Relaxed surfaces of HfSnSc (P63/mmc)

Miller indices refer to the conventional cell with roughly a = 5.0 Å, c = 6.1 Å. A slab's termination, or an adsorbate's site, needn't be the most stable one. Unless it was free, the lattice is the bulk crystal's, which may come from another functional.

A (11-20) slab with Sc4Sn4 beyond the crystal's formula (6 Hf, 10 Sc and 10 Sn atoms, net moment 1.7 μB), relaxed in r2SCAN:
26
Lattice="5.9848 0 0 0 8.6676 0 0 0 25.0084" pbc="T T F"
Sc 4.489 1.566 7.546
Sc 1.496 7.101 7.546
Sn 1.496 1.294 7.564
Sn 4.489 7.374 7.564
Sc 1.496 3.009 9.832
Sc 4.489 5.658 9.832
Hf 0 0 10.011
Hf 2.992 0 10.011
Sn 4.489 2.828 10.125
Sn 1.496 5.839 10.125
Sc 4.489 1.308 12.504
Sn 1.496 1.573 12.504
Hf 0 4.334 12.504
Hf 2.992 4.334 12.504
Sn 4.489 7.094 12.504
Sc 1.496 7.359 12.504
Sn 4.489 2.828 14.883
Sn 1.496 5.839 14.883
Hf 0 0 14.998
Hf 2.992 0 14.998
Sc 1.496 3.009 15.177
Sc 4.489 5.658 15.177
Sn 1.496 1.294 17.444
Sn 4.489 7.374 17.444
Sc 4.489 1.566 17.462
Sc 1.496 7.101 17.462

A (11-20) slab with Sc8Sn8 beyond the crystal's formula (12 Hf, 20 Sc and 20 Sn atoms, net moment 4.5 μB), relaxed in r2SCAN:
52
Lattice="5.9848 0 0 0 17.3351 0 0 0 27.5105" pbc="T T F"
Sn 1.496 1.222 7.512
Sc 4.489 1.506 7.539
Sc 1.496 15.706 7.544
Sn 4.489 15.998 7.508
Sc 1.496 2.908 9.793
Sc 4.489 14.298 9.77
Hf 0.007 17.287 9.965
Hf 2.985 17.287 9.965
Sn 4.489 2.899 10.055
Sn 1.496 5.709 10.05
Sc 4.489 5.829 10.123
Sc 1.496 11.524 10.092
Sn 4.489 11.504 10.115
Sn 1.496 14.432 10.125
Sc 1.496 7.455 12.229
Sc 4.489 1.311 12.421
Sc 4.489 9.929 12.447
Sn 4.489 15.779 12.39
Sn 1.496 1.512 12.465
Hf 3.003 4.333 12.478
Hf 5.974 4.333 12.478
Hf 0.008 12.98 12.522
Hf 2.984 12.98 12.522
Sc 1.496 15.937 12.568
Sn 1.496 10.228 12.68
Sn 4.489 7.069 12.773
Sn 1.496 5.932 14.738
Sn 4.489 2.774 14.83
Sc 4.489 14.4 14.942
Hf 3 0.021 14.989
Hf 5.977 0.021 14.989
Hf 0.01 8.668 15.032
Hf 2.982 8.668 15.032
Sn 4.489 11.489 15.046
Sc 1.496 3.073 15.064
Sc 1.496 11.691 15.089
Sn 1.496 14.558 15.12
Sc 4.489 5.547 15.281
Sn 1.496 1.498 17.396
Sc 4.489 1.478 17.419
Sc 1.496 7.172 17.388
Sn 4.489 15.904 17.386
Sn 4.489 7.293 17.46
Sn 1.496 10.103 17.455
Hf 3 13.05 17.545
Hf 5.978 13.05 17.545
Sc 4.489 10.093 17.718
Sc 1.496 16.039 17.741
Sc 1.496 11.495 19.972
Sn 4.489 11.779 19.999
Sn 1.496 14.339 20.003
Sc 4.489 14.63 19.966

A (11-20) slab with Sc4Sn4 beyond the crystal's formula (16 Hf, 20 Sc and 20 Sn atoms, net moment 12.5 μB), relaxed in r2SCAN:
56
Lattice="5.9848 0 0 0 17.3351 0 0 0 27.5105" pbc="T T F"
Sc 4.489 1.496 7.508
Sn 1.496 1.327 7.567
Sc 1.496 15.8 7.556
Sn 4.489 15.973 7.59
Sc 1.496 3.207 9.718
Sc 4.489 5.773 9.845
Sn 1.496 6.131 9.761
Sc 4.489 14.187 9.814
Sn 4.489 11.283 9.879
Sc 1.496 11.626 9.904
Hf 0.002 -0.001 9.96
Hf 2.99 -0.001 9.96
Sn 4.489 2.877 10.029
Sn 1.496 14.507 10.13
Hf 0.006 8.713 10.284
Hf 2.987 8.713 10.284
Sn 1.496 1.535 12.256
Hf 3.025 4.384 12.379
Hf 5.953 4.384 12.379
Sn 4.489 15.84 12.375
Sc 4.489 1.4 12.501
Sn 4.489 7.213 12.481
Sn 1.496 10.153 12.547
Hf 0.045 12.974 12.475
Hf 2.948 12.974 12.475
Sc 1.496 7.22 12.57
Sc 1.496 15.958 12.617
Sc 4.489 10.155 12.689
Sc 1.496 2.846 14.822
Sc 4.489 5.781 14.94
Sc 4.489 14.378 14.893
Hf 3.037 0.027 15.035
Hf 5.94 0.027 15.035
Sn 4.489 2.849 14.963
Sn 1.496 5.789 15.03
Sc 1.496 11.601 15.009
Hf 0.032 8.617 15.132
Hf 2.96 8.617 15.132
Sn 1.496 14.496 15.136
Sn 4.489 11.467 15.255
Hf 2.998 4.289 17.227
Hf 5.979 4.289 17.227
Sn 4.489 15.829 17.38
Sn 1.496 10.124 17.482
Sc 4.489 1.375 17.607
Sn 1.496 1.718 17.631
Hf 2.995 13.003 17.55
Hf 5.983 13.003 17.55
Sn 4.489 6.87 17.749
Sc 1.496 7.228 17.665
Sc 1.496 16.15 17.697
Sc 4.489 9.795 17.792
Sn 4.489 11.674 19.943
Sn 1.496 14.363 19.921
Sc 1.496 11.506 20.003
Sc 4.489 14.536 19.955

A (11-20) slab with Sc6Sn6 beyond the crystal's formula (16 Hf, 22 Sc and 22 Sn atoms, net moment 9.5 μB), relaxed in r2SCAN:
60
Lattice="5.9848 0 0 0 17.3351 0 0 0 27.5105" pbc="T T F"
Sn 1.496 9.937 7.513
Sc 4.489 10.167 7.498
Sc 1.496 7.084 7.555
Sn 4.489 7.31 7.564
Sc 1.496 16.297 7.721
Sn 4.489 16.665 7.704
Sc 1.496 11.736 9.707
Sc 4.489 14.397 9.686
Sc 1.496 2.92 9.815
Sc 4.489 5.557 9.806
Hf 0.002 8.648 9.956
Hf 2.99 8.648 9.956
Sn 4.489 11.51 10.035
Sn 4.489 2.71 10.085
Sn 1.496 5.804 10.13
Sn 1.496 14.597 10.067
Hf 0.009 0.028 10.16
Hf 2.983 0.028 10.16
Sn 1.496 10.168 12.288
Sn 4.489 7.166 12.376
Hf 3.004 13.015 12.375
Hf 5.973 13.015 12.375
Sn 4.489 15.834 12.393
Sn 1.496 1.513 12.496
Hf 0.023 4.321 12.499
Hf 2.969 4.321 12.499
Sc 4.489 10.068 12.517
Sc 1.496 7.263 12.601
Sc 4.489 1.418 12.707
Sc 1.496 15.936 12.654
Sc 1.496 11.583 14.803
Sc 4.489 5.739 14.91
Sc 4.489 14.4 14.857
Sc 1.496 2.933 14.994
Hf 3.016 8.68 15.012
Hf 5.961 8.68 15.012
Sn 4.489 11.489 15.015
Sn 1.496 5.835 15.135
Sn 1.496 14.502 15.117
Hf 0.011 17.322 15.136
Hf 2.981 17.322 15.136
Sn 4.489 2.833 15.222
Sn 4.489 7.197 17.38
Sn 1.496 10.291 17.425
Hf 3.001 12.973 17.351
Hf 5.976 12.973 17.351
Sn 4.489 15.74 17.443
Sn 1.496 1.491 17.475
Hf 2.994 4.353 17.555
Hf 5.983 4.353 17.555
Sc 1.496 7.444 17.705
Sc 4.489 10.082 17.695
Sc 4.489 1.266 17.804
Sc 1.496 15.939 17.824
Sn 1.496 13.671 19.807
Sc 4.489 14.04 19.789
Sn 1.496 5.691 19.947
Sc 1.496 2.835 20.013
Sn 4.489 3.065 19.998
Sc 4.489 5.917 19.956

A (11-20) slab (10 Hf, 10 Sc and 10 Sn atoms, net moment 8.9 μB), relaxed in r2SCAN:
30
Lattice="5.9848 0 0 0 8.6676 0 0 0 25.0084" pbc="T T F"
Sn 1.496 1.678 7.308
Sn 4.489 6.99 7.308
Sc 4.489 1.296 7.369
Sc 1.496 7.372 7.369
Hf 0 4.334 7.724
Hf 2.992 4.334 7.724
Hf 0 0 9.913
Hf 2.992 0 9.913
Sn 4.489 2.831 9.971
Sn 1.496 5.836 9.971
Sc 1.496 2.886 10.054
Sc 4.489 5.782 10.054
Sn 1.496 1.407 12.504
Sc 4.489 1.453 12.504
Hf 0 4.334 12.504
Hf 2.992 4.334 12.504
Sc 1.496 7.214 12.504
Sn 4.489 7.261 12.504
Sn 4.489 2.831 15.038
Sc 1.496 2.886 14.955
Sn 1.496 5.836 15.038
Sc 4.489 5.782 14.955
Hf 0 0 15.095
Hf 2.992 0 15.095
Hf 0 4.334 17.285
Hf 2.992 4.334 17.285
Sc 4.489 1.296 17.64
Sc 1.496 7.372 17.64
Sn 1.496 1.678 17.7
Sn 4.489 6.99 17.7

A (11-20) slab with Sc8Sn10 beyond the crystal's formula (12 Hf, 20 Sc and 22 Sn atoms, net moment 0.8 μB), relaxed in r2SCAN:
54
Lattice="5.9848 0 0 0 17.3351 0 0 0 30.0127" pbc="T T F"
Sn 4.489 0.12 9.805
Sc 4.489 14.568 9.795
Sc 1.496 11.335 10.012
Sn 4.489 11.66 10.003
Sn 1.496 14.186 9.952
Sc 1.496 2.435 10.112
Sn 1.496 5.392 10.126
Sc 4.489 5.827 10.118
Sn 4.489 2.985 10.151
Sc 1.496 16.155 12.006
Sc 1.496 7.26 12.326
Sc 4.489 9.955 12.29
Hf 2.996 13.012 12.375
Hf 5.981 13.012 12.375
Sn 4.489 15.843 12.529
Sc 4.489 1.41 12.585
Hf 3.018 4.283 12.585
Hf 5.959 4.283 12.585
Sn 1.496 10.114 12.601
Sn 4.489 7.123 12.679
Sn 1.496 1.545 12.795
Sn 1.496 14.603 14.732
Sn 4.489 11.409 14.938
Sc 1.496 11.721 14.927
Sc 4.489 14.265 14.881
Hf 0 0 15.006
Hf 2.992 0 15.006
Hf 0 8.668 15.006
Hf 2.992 8.668 15.006
Sc 1.496 3.071 15.131
Sc 4.489 5.614 15.086
Sn 1.496 5.926 15.074
Sn 4.489 2.732 15.281
Sn 4.489 15.79 17.217
Sn 1.496 10.212 17.333
Sn 4.489 7.222 17.412
Hf 0.025 13.053 17.427
Hf 2.967 13.053 17.427
Sc 1.496 15.926 17.428
Sn 1.496 1.492 17.484
Hf 0.004 4.323 17.637
Hf 2.989 4.323 17.637
Sc 1.496 7.38 17.723
Sc 4.489 10.075 17.687
Sc 4.489 1.18 18.006
Sc 1.496 11.508 19.895
Sn 4.489 11.943 19.886
Sn 1.496 14.35 19.862
Sc 4.489 14.9 19.9
Sn 1.496 5.675 20.01
Sc 4.489 6 20.001
Sn 4.489 3.15 20.061
Sc 1.496 2.767 20.218
Sn 1.496 17.215 20.208

A (11-20) slab with Sc6Sn12 beyond the crystal's formula (14 Hf, 20 Sc and 26 Sn atoms, net moment 5.8 μB), relaxed in r2SCAN:
60
Lattice="8.6676 0 0 0 11.9695 0 0 0 25.0084" pbc="T T F"
Sn 4.334 2.992 6.953
Sn 4.2 6.14 7.113
Sn 4.468 11.814 7.113
Sc 1.378 7.368 7.317
Sc 7.29 10.586 7.317
Sn 7.124 7.588 7.435
Sn 1.544 10.366 7.435
Sc 1.873 1.456 7.508
Sn 7.524 1.592 7.518
Sn 1.144 4.393 7.518
Sc 6.795 4.529 7.508
Hf 4.334 8.977 7.696
Sc 5.516 1.533 9.66
Sc 3.151 4.452 9.66
Hf 0.03 0.002 9.888
Hf 8.637 5.983 9.888
Hf 0 8.977 9.892
Hf 0 2.992 9.998
Sc 5.704 7.411 9.993
Sn 2.802 7.493 10.02
Sc 2.964 10.543 9.993
Sn 5.865 10.461 10.02
Sn 2.735 1.536 10.278
Sn 5.932 4.449 10.278
Sn 7.055 1.499 12.342
Sn 1.612 4.486 12.342
Sc 1.214 7.459 12.39
Sc 7.454 10.495 12.39
Hf 4.334 0 12.504
Hf 4.334 2.992 12.475
Hf 4.334 5.985 12.504
Hf 4.334 8.977 12.533
Sc 1.214 1.475 12.618
Sc 7.454 4.51 12.618
Sn 7.055 7.483 12.667
Sn 1.612 10.471 12.667
Sn 2.735 7.521 14.731
Sn 5.932 10.434 14.731
Sc 5.704 1.426 15.015
Sn 2.802 1.508 14.989
Sn 5.865 4.476 14.989
Sc 2.964 4.559 15.015
Hf 0 8.977 15.01
Hf 0 2.992 15.116
Hf 0.03 5.986 15.121
Hf 8.637 11.968 15.121
Sc 5.516 7.518 15.348
Sc 3.151 10.436 15.348
Hf 4.334 2.992 17.312
Sc 1.873 7.44 17.5
Sn 7.524 7.576 17.49
Sn 1.144 10.378 17.49
Sc 6.795 10.514 17.5
Sn 7.124 1.603 17.574
Sn 1.544 4.382 17.574
Sc 1.378 1.384 17.692
Sc 7.29 4.601 17.692
Sn 4.2 0.155 17.895
Sn 4.468 5.83 17.895
Sn 4.334 8.977 18.056

A (11-20) slab with Sc6Sn12 beyond the crystal's formula (14 Hf, 20 Sc and 26 Sn atoms, net moment 3.3 μB), relaxed in r2SCAN:
60
Lattice="5.9848 0 0 0 17.3351 0 0 0 25.0084" pbc="T T F"
Sn 0 4.334 7.077
Sn 0 13.001 7.068
Sn 2.992 13.001 7.078
Sc 4.622 1.547 7.379
Sc 1.363 7.121 7.379
Sc 4.506 10.372 7.435
Sc 1.479 15.631 7.435
Sn 1.63 1.363 7.488
Sn 4.354 7.304 7.488
Sn 1.522 10.014 7.488
Sn 4.463 15.989 7.488
Hf 2.992 4.334 7.684
Sc 1.493 11.75 9.827
Sc 4.491 14.253 9.827
Sc 1.344 2.988 9.911
Sc 4.641 5.68 9.911
Hf 0.025 8.697 9.909
Hf 5.96 17.306 9.909
Hf 2.972 8.72 9.959
Hf 3.013 17.283 9.959
Sn 4.367 2.786 10.08
Sn 1.618 5.881 10.08
Sn 4.49 11.426 10.19
Sn 1.495 14.577 10.19
Sc 4.487 1.307 12.504
Sn 1.469 1.602 12.504
Hf 0 4.334 12.504
Hf 2.992 4.334 12.504
Sn 4.516 7.065 12.504
Sc 1.498 7.361 12.504
Sc 4.51 9.852 12.504
Sn 1.5 10.235 12.504
Hf 0 13.001 12.504
Hf 2.992 13.001 12.504
Sn 4.485 15.768 12.504
Sc 1.475 16.151 12.504
Sn 4.49 11.426 14.818
Sn 1.495 14.577 14.818
Sn 4.367 2.786 14.929
Sn 1.618 5.881 14.929
Hf 2.972 8.72 15.049
Hf 3.013 17.283 15.049
Sc 1.344 2.988 15.098
Sc 4.641 5.68 15.098
Hf 0.025 8.697 15.1
Hf 5.96 17.306 15.1
Sc 1.493 11.75 15.181
Sc 4.491 14.253 15.181
Hf 2.992 4.334 17.324
Sn 1.63 1.363 17.521
Sn 4.354 7.304 17.521
Sn 1.522 10.014 17.52
Sn 4.463 15.989 17.52
Sc 4.622 1.547 17.629
Sc 1.363 7.121 17.629
Sc 4.506 10.372 17.574
Sc 1.479 15.631 17.574
Sn 0 4.334 17.931
Sn 0 13.001 17.94
Sn 2.992 13.001 17.93

A (11-20) slab with Sc12Sn6 beyond the crystal's formula (14 Hf, 26 Sc and 20 Sn atoms, net moment 18 μB), relaxed in r2SCAN:
60
Lattice="8.6676 0 0 0 11.9695 0 0 0 25.0084" pbc="T T F"
Sc 1.265 1.497 7.397
Sn 7.024 1.486 7.4
Sn 1.644 4.499 7.4
Sc 7.402 4.488 7.397
Sc 1.268 7.496 7.394
Sn 7.006 7.487 7.368
Sn 1.661 10.467 7.368
Sc 7.4 10.459 7.394
Sc 4.334 2.992 7.635
Sc 4.328 6.011 7.609
Sc 4.339 11.944 7.609
Hf 4.334 8.977 7.778
Hf 8.666 0.002 9.909
Hf 0 2.992 9.926
Hf 0.001 5.983 9.909
Hf 0 8.977 9.93
Sn 2.834 1.496 9.955
Sn 5.833 4.488 9.955
Sn 2.827 7.479 9.978
Sn 5.841 10.475 9.978
Sc 5.754 1.497 10.062
Sc 2.914 4.488 10.062
Sc 5.771 7.478 10.065
Sc 2.897 10.476 10.065
Hf 4.334 0 12.504
Sc 1.46 1.496 12.496
Sn 7.265 1.499 12.496
Hf 4.334 2.992 12.503
Sn 1.403 4.486 12.496
Sc 7.208 4.489 12.496
Hf 4.334 5.985 12.504
Sc 1.46 7.481 12.512
Sn 7.265 7.484 12.512
Hf 4.334 8.977 12.505
Sn 1.403 10.471 12.512
Sc 7.208 10.473 12.512
Sc 5.771 1.493 14.943
Sc 2.897 4.491 14.943
Sc 5.754 7.482 14.946
Sc 2.914 10.473 14.946
Sn 2.827 1.494 15.031
Sn 5.841 4.49 15.031
Hf 0 2.992 15.078
Hf 8.666 5.987 15.1
Sn 2.834 7.481 15.053
Hf 0 8.977 15.082
Sn 5.833 10.473 15.053
Hf 0.001 11.967 15.1
Hf 4.334 2.992 17.23
Sc 4.328 0.026 17.4
Sc 4.339 5.959 17.4
Sc 4.334 8.977 17.374
Sc 1.268 1.511 17.614
Sn 7.006 1.502 17.641
Sn 1.661 4.483 17.641
Sc 7.4 4.474 17.614
Sc 1.265 7.482 17.611
Sn 7.024 7.47 17.608
Sn 1.644 10.484 17.608
Sc 7.402 10.472 17.611

A (11-20) slab with Sc8Sn4 beyond the crystal's formula (6 Hf, 14 Sc and 10 Sn atoms, net moment 8.9 μB), relaxed in r2SCAN:
30
Lattice="5.9848 0 0 0 8.6676 0 0 0 25.0084" pbc="T T F"
Sc 4.489 1.266 7.405
Sn 1.496 1.637 7.411
Sn 4.489 7.03 7.411
Sc 1.496 7.402 7.405
Sc 0 4.334 7.627
Sc 2.992 4.334 7.627
Hf 0 0 9.925
Hf 2.992 0 9.925
Sn 4.489 2.835 9.966
Sn 1.496 5.832 9.966
Sc 1.496 2.911 10.065
Sc 4.489 5.757 10.065
Sn 1.496 1.401 12.504
Sc 4.489 1.462 12.504
Hf 0 4.334 12.504
Hf 2.992 4.334 12.504
Sc 1.496 7.205 12.504
Sn 4.489 7.266 12.504
Sc 1.496 2.911 14.944
Sc 4.489 5.757 14.944
Sn 4.489 2.835 15.043
Sn 1.496 5.832 15.043
Hf 0 0 15.084
Hf 2.992 0 15.084
Sc 0 4.334 17.381
Sc 2.992 4.334 17.381
Sc 4.489 1.266 17.604
Sn 1.496 1.637 17.597
Sn 4.489 7.03 17.597
Sc 1.496 7.402 17.604
